Relaxed crystal structures

ScIrO4 (P21/c), relaxed in r2SCAN:
{"group": "P2_1/c", "cell": {"a": 7.371, "b": 5.149, "c": 7.178, "beta": 100.23}, "sites": [["Sc", "4e", 0.1594, 0.241, 0.3578], ["Ir", "4e", 0.333, 0.7429, 0.1952], ["O", "4e", 0.0955, 0.5668, 0.1904], ["O", "4e", 0.2017, 0.0574, 0.1034], ["O", "4e", 0.3247, 0.5992, 0.9416], ["O", "4e", 0.4339, 0.0917, 0.8088]]}

Sc6IrO12 (R-3), relaxed in r2SCAN:
{"group": "R-3", "cell": {"a": 9.237, "c": 8.721}, "sites": [["Sc", "18f", 0.0343, 0.2498, 0.64], ["Ir", "3a", 0, 0, 0], ["O", "18f", 0.0271, 0.188, 0.8816], ["O", "18f", 0.0252, 0.2177, 0.3953]]}

Mn2ScO5 (Cmcm), relaxed in r2SCAN:
{"group": "Cmcm", "cell": {"a": 3.93, "b": 9.533, "c": 9.729}, "sites": [["Mn", "8f", 0, 0.1382, 0.055], ["Sc", "4c", 0, 0.7931, 0.25], ["O", "4c", 0, 0.2178, 0.25], ["O", "8f", 0, 0.0472, 0.6134], ["O", "8f", 0, 0.3153, 0.5534]]}

Sc3IrO7 (C2221), relaxed in r2SCAN:
{"group": "C222_1", "cell": {"a": 7.155, "b": 9.945, "c": 6.954}, "sites": [["Sc", "4a", 0.034, 0, 0], ["Sc", "8c", 0.2325, 0.2648, 0.7546], ["Ir", "4a", 0.5014, 0, 0], ["O", "4b", 0, 0.1316, 0.25], ["O", "4b", 0, 0.5849, 0.25], ["O", "4b", 0, 0.8605, 0.25], ["O", "8c", 0.1943, 0.3695, 0.0352], ["O", "8c", 0.2104, 0.3756, 0.4725]]}

BaScO3 (Pm-3m), relaxed in HSE06:
{"group": "Pm-3m", "cell": {"a": 4.176}, "sites": [["Ba", "1a", 0, 0, 0], ["Sc", "1b", 0.5, 0.5, 0.5], ["O", "3c", 0, 0.5, 0.5]]}

Sc2IrO6 (P42/mnm), relaxed in r2SCAN:
{"group": "P4_2/mnm", "cell": {"a": 4.741, "c": 9.351}, "sites": [["Sc", "4e", 0, 0, 0.3332], ["Ir", "2a", 0, 0, 0], ["O", "4f", 0.2887, 0.2887, 0], ["O", "8j", 0.3097, 0.3097, 0.3467]]}

Sc6OsO12 (R-3), relaxed in r2SCAN:
{"group": "R-3", "cell": {"a": 9.242, "c": 8.714}, "sites": [["Sc", "18f", 0.0337, 0.2494, 0.6401], ["Os", "3a", 0, 0, 0], ["O", "18f", 0.0255, 0.1864, 0.8814], ["O", "18f", 0.0247, 0.2174, 0.3948]]}

Mn2Sc2O7 (Fd-3m), relaxed in r2SCAN:
{"group": "Fd-3m", "origin": 2, "cell": {"a": 9.576}, "sites": [["Mn", "16c", 0, 0, 0], ["Sc", "16d", 0.5, 0.5, 0.5], ["O", "8b", 0.375, 0.375, 0.375], ["O", "48f", 0.3345, 0.125, 0.125]]}

ScIr2O6 (P-31m), relaxed in r2SCAN:
{"group": "P-31m", "cell": {"a": 5.08, "c": 4.562}, "sites": [["Sc", "1a", 0, 0, 0], ["Ir", "2d", "1/3", "2/3", 0.5], ["O", "6k", 0.3447, 0, 0.2642]]}

Mn2ScO4 (Imma), relaxed in r2SCAN:
{"group": "Imma", "cell": {"a": 5.869, "b": 6.181, "c": 8.966}, "sites": [["Mn", "4c", 0.25, 0.25, 0.25], ["Mn", "4e", 0, 0.25, 0.6342], ["Sc", "4a", 0, 0, 0], ["O", "8h", 0, 0.0381, 0.2403], ["O", "8i", 0.2342, 0.25, 0.0024]]}

Sc3IrO6 (R-3), relaxed in r2SCAN:
{"group": "R-3", "cell": {"a": 8.851, "c": 10.367}, "sites": [["Sc", "18f", 0.0425, 0.2665, 0.2057], ["Ir", "3a", 0, 0, 0], ["Ir", "3b", 0, 0, 0.5], ["O", "18f", 0.0212, 0.2148, 0.4011], ["O", "18f", 0.0275, 0.1861, 0.8694]]}
